Relaxed structures: Pm-3n Nb3Sn(100) on P63/mmc Ta2GaC(0001)

3 cells of Nb3Sn(100) on 10 of Ta2GaC(0001), with [010] along [1-100]; the film is strained by +1.4% and −2.5% in the plane and +0.6% along its normal. The learned potential PET-MAD placed the film on the substrate, for up to three pairs of terminations. DFT then relaxed up to 6 Å on each side of the interface, with the rest of the substrate held and the rest of the film rigid, and the same atoms of each slab alone.

The interface (20 C, 20 Ga, 45 Nb, 15 Sn and 40 Ta atoms), relaxed in r2SCAN+rVV10:
140
Lattice="0 5.3634 0 -15.4829 0 0 0 0 40.32" pbc="T T F"
Ga -15.481 1.788 7.427
Ga -12.384 1.788 7.427
Ga -9.288 1.788 7.427
Ga -6.191 1.788 7.427
Ga -3.094 1.788 7.427
Ga -13.932 4.469 7.427
Ga -10.836 4.469 7.427
Ga -7.739 4.469 7.427
Ga -4.643 4.469 7.427
Ga -1.546 4.469 7.427
Ta -13.933 0.899 9.552
Ta -10.837 0.899 9.552
Ta -7.74 0.899 9.552
Ta -4.644 0.899 9.552
Ta -1.547 0.899 9.552
Ta -12.385 3.58 9.552
Ta -9.288 3.58 9.552
Ta -6.192 3.58 9.552
Ta -3.095 3.58 9.552
Ta 0.001 3.58 9.552
C -15.481 0.003 10.788
C -12.384 0.003 10.788
C -9.288 0.003 10.788
C -6.191 0.003 10.788
C -3.095 0.003 10.788
C -13.933 2.685 10.788
C -10.836 2.685 10.788
C -7.739 2.685 10.788
C -4.643 2.685 10.788
C -1.546 2.685 10.788
Ta -12.386 1.792 12.046
Ta -9.29 1.792 12.046
Ta -6.193 1.792 12.046
Ta -3.097 1.792 12.046
Ta 0 1.792 12.046
Ta -13.935 4.474 12.046
Ta -10.838 4.474 12.046
Ta -7.741 4.474 12.046
Ta -4.645 4.474 12.046
Ta -1.548 4.474 12.046
Ga -13.935 0.894 14.199
Ga -10.838 0.894 14.199
Ga -7.742 0.894 14.199
Ga -4.645 0.894 14.199
Ga -1.548 0.894 14.199
Ga -12.386 3.576 14.199
Ga -9.29 3.576 14.199
Ga -6.193 3.576 14.199
Ga -3.097 3.576 14.199
Ga 0 3.576 14.199
Ta -9.294 1.787 16.347
Ta -6.206 1.788 16.327
Ta -7.755 4.469 16.333
Ta -4.643 4.474 16.344
Ta -12.393 1.788 16.364
Ta -3.092 1.791 16.353
Ta -0.002 1.779 16.367
Ta -13.931 4.477 16.373
Ta -10.843 4.464 16.352
Ta -1.556 4.483 16.378
C -15.48 0.015 17.607
C -12.384 0.002 17.616
C -6.217 0.001 17.558
C -3.11 0 17.606
C -13.929 2.663 17.607
C -10.835 2.71 17.608
C -7.744 2.657 17.578
C -4.644 2.69 17.563
C -1.568 2.672 17.598
C -9.281 5.353 17.588
Ta -10.814 0.902 18.774
Ta -7.748 0.86 18.842
Ta -4.684 0.902 18.766
Ta -6.202 3.552 18.777
Ta -3.109 3.562 18.848
Ta -0.007 3.56 18.777
Ta -13.909 0.877 18.884
Ta -1.579 0.898 18.867
Ta -12.4 3.565 18.874
Ta -9.239 3.552 18.855
Nb -9.288 1.914 21.237
Nb -11.918 1.991 21.24
Nb -6.673 2.142 21.227
Nb -4.049 2.191 21.239
Sn -10.636 4.634 21.159
Sn -5.352 4.852 21.174
Sn -0.215 5.131 21.183
Nb -14.461 2.397 21.285
Nb -1.515 2.473 21.327
Nb -7.995 4.755 22.191
Nb -13.161 4.873 22.346
Nb -2.79 4.987 22.333
Nb -10.582 0.774 23.73
Nb -5.382 0.839 23.77
Sn -7.991 2.146 23.828
Nb -10.551 3.486 23.838
Nb -5.452 3.548 23.786
Nb -0.233 3.612 23.75
Nb -0.269 0.905 23.857
Sn -13.146 2.202 23.855
Sn -2.841 2.253 23.866
Nb -7.995 4.849 25.036
Nb -13.146 4.886 25.077
Nb -2.831 4.914 25.071
Nb -14.446 2.198 26.444
Nb -11.857 2.193 26.445
Nb -9.285 2.198 26.444
Nb -6.696 2.193 26.445
Nb -4.124 2.198 26.444
Nb -1.535 2.193 26.445
Sn -10.572 4.878 26.446
Sn -5.411 4.878 26.446
Sn -0.25 4.878 26.446
Nb -13.153 4.878 27.797
Nb -7.992 4.878 27.797
Nb -2.831 4.878 27.797
Sn -13.153 2.195 29.041
Sn -7.992 2.195 29.041
Sn -2.831 2.195 29.041
Nb -10.574 0.843 29.134
Nb -5.413 0.843 29.134
Nb -0.252 0.843 29.134
Nb -10.573 3.552 29.134
Nb -5.413 3.552 29.134
Nb -0.252 3.552 29.134
Nb -13.154 4.876 30.475
Nb -7.994 4.876 30.475
Nb -2.833 4.876 30.475
Nb -14.369 2.199 31.683
Nb -11.939 2.201 31.685
Nb -9.208 2.199 31.683
Nb -6.778 2.201 31.685
Nb -4.047 2.199 31.683
Nb -1.617 2.201 31.685
Sn -10.575 4.882 31.877
Sn -5.414 4.882 31.877
Sn -0.253 4.882 31.877
Nb -13.155 4.881 32.946
Nb -7.994 4.881 32.946
Nb -2.833 4.881 32.946

The strained slab of Pm-3n Nb3Sn(100) alone (45 Nb and 15 Sn atoms), relaxed in r2SCAN+rVV10:
60
Lattice="0 5.3634 0 -15.4829 0 0 0 0 25.6" pbc="T T F"
Sn -10.592 4.859 6.81
Sn -5.431 4.859 6.81
Sn -0.27 4.859 6.81
Nb -14.442 2.177 7.141
Nb -11.909 2.177 7.134
Nb -9.281 2.177 7.141
Nb -6.748 2.177 7.134
Nb -4.12 2.177 7.141
Nb -1.587 2.177 7.134
Nb -13.172 4.86 8.171
Nb -8.011 4.86 8.17
Nb -2.85 4.86 8.171
Nb -10.591 0.818 9.561
Nb -5.43 0.818 9.561
Nb -0.269 0.818 9.561
Nb -10.592 3.539 9.562
Nb -5.431 3.539 9.562
Nb -0.27 3.539 9.562
Sn -13.171 2.179 9.683
Sn -8.01 2.179 9.683
Sn -2.849 2.179 9.683
Nb -13.172 4.861 10.91
Nb -8.011 4.86 10.91
Nb -2.85 4.861 10.91
Nb -14.466 2.183 12.249
Nb -9.305 2.183 12.249
Nb -4.144 2.183 12.249
Nb -11.877 2.177 12.25
Nb -6.716 2.177 12.25
Nb -1.555 2.177 12.25
Sn -10.592 4.862 12.251
Sn -5.431 4.862 12.251
Sn -0.27 4.862 12.251
Nb -13.173 4.862 13.602
Nb -8.012 4.862 13.602
Nb -2.851 4.862 13.602
Sn -13.173 2.179 14.847
Sn -8.012 2.179 14.847
Sn -2.851 2.179 14.847
Nb -10.594 0.827 14.94
Nb -5.433 0.827 14.94
Nb -0.272 0.827 14.94
Nb -10.594 3.536 14.94
Nb -5.433 3.536 14.94
Nb -0.272 3.536 14.94
Nb -13.174 4.861 16.28
Nb -8.014 4.861 16.28
Nb -2.853 4.861 16.28
Nb -14.389 2.184 17.488
Nb -11.959 2.186 17.49
Nb -9.228 2.184 17.488
Nb -6.798 2.186 17.49
Nb -4.067 2.184 17.488
Nb -1.637 2.186 17.49
Sn -10.595 4.866 17.683
Sn -5.434 4.866 17.683
Sn -0.273 4.866 17.683
Nb -13.175 4.865 18.751
Nb -8.014 4.865 18.751
Nb -2.853 4.865 18.751

The interface (20 C, 20 Ga, 45 Nb, 15 Sn and 40 Ta atoms), relaxed in r2SCAN+rVV10:
140
Lattice="0 5.3634 0 -15.4829 0 0 0 0 38.4" pbc="T T F"
Ga -15.481 1.788 6.64
Ga -12.384 1.788 6.64
Ga -9.288 1.788 6.64
Ga -6.191 1.788 6.64
Ga -3.094 1.788 6.64
Ga -13.932 4.469 6.64
Ga -10.836 4.469 6.64
Ga -7.739 4.469 6.64
Ga -4.643 4.469 6.64
Ga -1.546 4.469 6.64
Ta -13.933 0.899 8.765
Ta -10.837 0.899 8.765
Ta -7.74 0.899 8.765
Ta -4.644 0.899 8.765
Ta -1.547 0.899 8.765
Ta -12.385 3.58 8.765
Ta -9.288 3.58 8.765
Ta -6.192 3.58 8.765
Ta -3.095 3.58 8.765
Ta 0.001 3.58 8.765
C -15.481 0.003 10.001
C -12.384 0.003 10.001
C -9.288 0.003 10.001
C -6.191 0.003 10.001
C -3.095 0.003 10.001
C -13.933 2.685 10.001
C -10.836 2.685 10.001
C -7.739 2.685 10.001
C -4.643 2.685 10.001
C -1.546 2.685 10.001
Ta -12.386 1.792 11.258
Ta -9.29 1.792 11.258
Ta -6.193 1.792 11.258
Ta -3.097 1.792 11.258
Ta 0 1.792 11.258
Ta -13.935 4.474 11.258
Ta -10.838 4.474 11.258
Ta -7.741 4.474 11.258
Ta -4.645 4.474 11.258
Ta -1.548 4.474 11.258
Ga -13.935 0.894 13.412
Ga -10.838 0.894 13.412
Ga -7.742 0.894 13.412
Ga -4.645 0.894 13.412
Ga -1.548 0.894 13.412
Ga -12.386 3.576 13.412
Ga -9.29 3.576 13.412
Ga -6.193 3.576 13.412
Ga -3.097 3.576 13.412
Ga 0 3.576 13.412
Ta -12.386 1.771 15.498
Ta -13.99 4.504 15.537
Ta -10.782 4.504 15.537
Ta -9.274 1.769 15.599
Ta -6.233 1.772 15.569
Ta -3.057 1.771 15.57
Ta -0.016 1.769 15.599
Ta -7.763 4.468 15.616
Ta -4.645 4.479 15.562
Ta -1.527 4.467 15.616
C -12.386 0.071 16.727
C -13.973 2.642 16.747
C -10.8 2.642 16.747
C -4.644 2.639 16.731
C -6.232 0.038 16.836
C -3.059 0.037 16.837
C -15.476 0.013 16.901
C -9.297 0.013 16.901
C -7.765 2.662 16.868
C -1.525 2.662 16.868
Ta -12.387 3.591 17.68
Ta -4.645 0.902 18.018
Ta -6.129 3.58 17.956
Ta -3.161 3.579 17.958
Ta -15.403 3.558 18.12
Ta -9.369 3.557 18.121
Ta -13.896 0.907 18.159
Ta -10.876 0.907 18.16
Ta -7.792 0.892 18.224
Ta -1.499 0.892 18.224
Nb -12.38 3.542 20.048
Nb -7.351 3.607 20.154
Nb -1.931 3.607 20.154
Nb -4.64 2.241 20.688
Nb -4.641 4.881 20.673
Nb -14.988 2.224 20.902
Nb -9.776 2.224 20.902
Sn -12.382 0.873 20.999
Nb -14.987 4.888 20.95
Nb -9.777 4.887 20.951
Sn -7.181 0.906 21.177
Sn -2.1 0.906 21.178
Nb -12.384 3.576 22.409
Nb -7.238 3.567 22.492
Nb -2.049 3.568 22.492
Nb -13.646 0.873 23.746
Sn -14.951 3.554 23.705
Sn -9.819 3.554 23.705
Sn -4.643 3.561 23.666
Nb -11.124 0.871 23.751
Nb -8.519 0.874 23.77
Nb -5.939 0.877 23.802
Nb -3.348 0.879 23.798
Nb -0.767 0.873 23.774
Nb -12.385 3.552 25.137
Nb -7.214 3.559 25.111
Nb -2.073 3.559 25.111
Sn -12.386 0.875 26.398
Sn -7.225 0.875 26.398
Sn -2.064 0.875 26.398
Nb -14.966 2.234 26.399
Nb -9.805 2.234 26.399
Nb -4.644 2.234 26.399
Nb -14.968 4.883 26.399
Nb -9.807 4.883 26.399
Nb -4.646 4.883 26.399
Nb -12.384 3.557 27.708
Nb -7.223 3.557 27.708
Nb -2.062 3.557 27.708
Sn -14.964 3.555 28.959
Sn -9.803 3.555 28.959
Sn -4.642 3.555 28.959
Nb -13.684 0.875 29.098
Nb -11.087 0.873 29.099
Nb -8.524 0.875 29.098
Nb -5.926 0.873 29.099
Nb -3.362 0.875 29.098
Nb -0.765 0.873 29.099
Nb -12.383 3.557 30.478
Nb -7.222 3.557 30.478
Nb -2.061 3.557 30.478
Nb -14.967 2.293 31.505
Nb -9.806 2.293 31.505
Nb -4.645 2.293 31.505
Nb -14.967 4.825 31.502
Nb -9.806 4.825 31.502
Nb -4.645 4.825 31.502
Sn -12.384 0.874 31.804
Sn -7.223 0.874 31.804
Sn -2.062 0.874 31.804

The strained slab of Pm-3n Nb3Sn(100) alone (45 Nb and 15 Sn atoms), relaxed in r2SCAN+rVV10:
60
Lattice="0 5.3634 0 -15.4829 0 0 0 0 25.6" pbc="T T F"
Nb -12.419 3.578 6.854
Nb -7.255 3.568 6.853
Nb -2.079 3.57 6.854
Sn -12.388 0.896 7.897
Sn -7.227 0.887 7.896
Sn -2.067 0.889 7.896
Nb -14.972 2.288 8.131
Nb -9.805 2.288 8.131
Nb -4.648 2.286 8.131
Nb -14.966 4.859 8.129
Nb -9.811 4.858 8.129
Nb -4.646 4.856 8.129
Nb -12.388 3.576 9.287
Nb -7.227 3.572 9.287
Nb -2.067 3.573 9.287
Nb -13.68 0.892 10.644
Nb -8.519 0.892 10.644
Nb -3.358 0.891 10.645
Nb -11.097 0.892 10.651
Nb -5.936 0.891 10.651
Nb -0.775 0.891 10.651
Sn -14.97 3.574 10.738
Sn -9.808 3.574 10.739
Sn -4.648 3.573 10.739
Nb -12.39 3.574 12.049
Nb -7.229 3.573 12.049
Nb -2.067 3.573 12.049
Sn -12.389 0.89 13.336
Sn -7.228 0.89 13.336
Sn -2.067 0.89 13.336
Nb -14.969 2.25 13.338
Nb -9.808 2.25 13.338
Nb -4.647 2.25 13.338
Nb -14.97 4.898 13.338
Nb -9.809 4.898 13.338
Nb -4.649 4.898 13.338
Nb -12.387 3.573 14.647
Nb -7.226 3.573 14.647
Nb -2.065 3.573 14.647
Sn -14.966 3.57 15.898
Sn -9.806 3.57 15.898
Sn -4.644 3.57 15.898
Nb -13.687 0.891 16.037
Nb -11.09 0.888 16.037
Nb -8.526 0.891 16.037
Nb -5.929 0.888 16.037
Nb -3.365 0.891 16.037
Nb -0.768 0.888 16.037
Nb -12.386 3.573 17.417
Nb -7.225 3.573 17.417
Nb -2.064 3.573 17.417
Nb -14.97 2.309 18.443
Nb -9.809 2.309 18.443
Nb -4.648 2.309 18.443
Nb -14.97 4.841 18.44
Nb -9.809 4.841 18.44
Nb -4.648 4.841 18.44
Sn -12.386 0.89 18.742
Sn -7.226 0.89 18.742
Sn -2.065 0.89 18.742

The interface (20 C, 20 Ga, 45 Nb, 15 Sn and 40 Ta atoms), relaxed in r2SCAN+rVV10:
140
Lattice="0 5.3634 0 -15.4829 0 0 0 0 38.4" pbc="T T F"
Ta -15.479 1.79 6.882
Ta -12.382 1.79 6.882
Ta -9.286 1.79 6.882
Ta -6.189 1.79 6.882
Ta -3.093 1.79 6.882
Ta -13.931 4.471 6.882
Ta -10.834 4.471 6.882
Ta -7.737 4.471 6.882
Ta -4.641 4.471 6.882
Ta -1.544 4.471 6.882
C -15.478 0.001 8.152
C -12.382 0.001 8.152
C -9.285 0.001 8.152
C -6.189 0.001 8.152
C -3.092 0.001 8.152
C -13.93 2.683 8.152
C -10.834 2.683 8.152
C -7.737 2.683 8.152
C -4.64 2.683 8.152
C -1.544 2.683 8.152
Ta -13.933 0.896 9.392
Ta -10.836 0.896 9.392
Ta -7.74 0.896 9.392
Ta -4.643 0.896 9.392
Ta -1.546 0.896 9.392
Ta -15.481 3.577 9.392
Ta -12.384 3.577 9.392
Ta -9.288 3.577 9.392
Ta -6.191 3.577 9.392
Ta -3.095 3.577 9.392
Ga -12.386 1.788 11.523
Ga -9.29 1.788 11.523
Ga -6.193 1.788 11.523
Ga -3.097 1.788 11.523
Ga 0 1.788 11.523
Ga -13.935 4.47 11.523
Ga -10.838 4.47 11.523
Ga -7.742 4.47 11.523
Ga -4.645 4.47 11.523
Ga -1.548 4.47 11.523
Ta 0.001 3.581 13.646
Ta -13.919 0.916 13.652
Ta -10.817 0.9 13.676
Ta -7.741 0.891 13.684
Ta -4.667 0.9 13.676
Ta -1.563 0.916 13.651
Ta -12.353 3.574 13.66
Ta -9.278 3.578 13.681
Ta -6.205 3.578 13.681
Ta -3.13 3.574 13.66
C -12.33 0.012 14.882
C -3.154 0.011 14.881
C 0 0.038 14.882
C -13.917 2.672 14.896
C -10.81 2.695 14.928
C -7.742 2.682 14.926
C -4.674 2.695 14.928
C -1.566 2.671 14.894
C -9.284 5.358 14.921
C -6.2 5.358 14.922
Ta -13.89 4.498 16.013
Ta -1.593 4.496 16.01
Ta -3.145 1.779 16.149
Ta -12.339 1.78 16.151
Ta -9.282 1.794 16.16
Ta -6.204 1.794 16.162
Ta 0 1.819 16.169
Ta -10.799 4.453 16.204
Ta -7.742 4.476 16.184
Ta -4.684 4.452 16.205
Ga -0.004 4.019 17.978
Ga -14.027 0.752 18.294
Ga -1.471 0.752 18.291
Ga -7.75 2.663 18.315
Ga -9.048 0.164 18.42
Ga -6.455 0.17 18.422
Ga -12.978 3.209 18.368
Ga -2.522 3.219 18.364
Ga -11.638 0.265 18.514
Ga -3.865 0.279 18.513
Nb -10.342 2.961 19.071
Nb -5.159 2.969 19.066
Nb -0.01 2.435 19.824
Nb -7.751 4.164 20.65
Nb -12.953 1.468 20.791
Nb -7.752 1.533 20.794
Nb -2.551 1.47 20.788
Sn -10.299 0.22 20.919
Sn -5.204 0.221 20.919
Nb -12.791 4.117 20.908
Nb -2.712 4.118 20.907
Sn -0.01 5.211 20.963
Nb -10.322 2.886 21.963
Nb -5.182 2.888 21.963
Nb -0.01 2.674 22.269
Sn -7.752 2.864 23.422
Nb -14.17 0.103 23.54
Nb -11.613 0.1 23.49
Nb -3.891 0.1 23.49
Nb -1.334 0.103 23.54
Nb -9.022 0.172 23.48
Nb -6.482 0.173 23.479
Sn -12.863 2.769 23.497
Sn -2.641 2.77 23.496
Nb -10.301 2.817 24.812
Nb -5.203 2.817 24.812
Nb -0.011 2.805 24.866
Sn -10.333 0.127 26.138
Sn -5.172 0.127 26.138
Sn -0.011 0.127 26.138
Nb -12.913 1.486 26.139
Nb -7.752 1.486 26.139
Nb -2.591 1.486 26.139
Nb -12.915 4.134 26.139
Nb -7.754 4.134 26.139
Nb -2.593 4.134 26.139
Nb -10.331 2.809 27.448
Nb -5.17 2.809 27.448
Nb -0.009 2.809 27.448
Sn -12.911 2.807 28.7
Sn -7.75 2.807 28.7
Sn -2.589 2.807 28.7
Nb -14.195 0.125 28.839
Nb -11.631 0.127 28.838
Nb -9.034 0.125 28.839
Nb -6.47 0.127 28.838
Nb -3.873 0.125 28.839
Nb -1.309 0.127 28.838
Nb -10.33 2.809 30.219
Nb -5.169 2.809 30.219
Nb -0.008 2.809 30.219
Nb -12.914 1.545 31.245
Nb -7.753 1.545 31.245
Nb -2.592 1.545 31.245
Nb -12.914 4.077 31.242
Nb -7.753 4.077 31.242
Nb -2.592 4.077 31.242
Sn -10.331 0.126 31.544
Sn -5.17 0.126 31.544
Sn -0.009 0.126 31.544
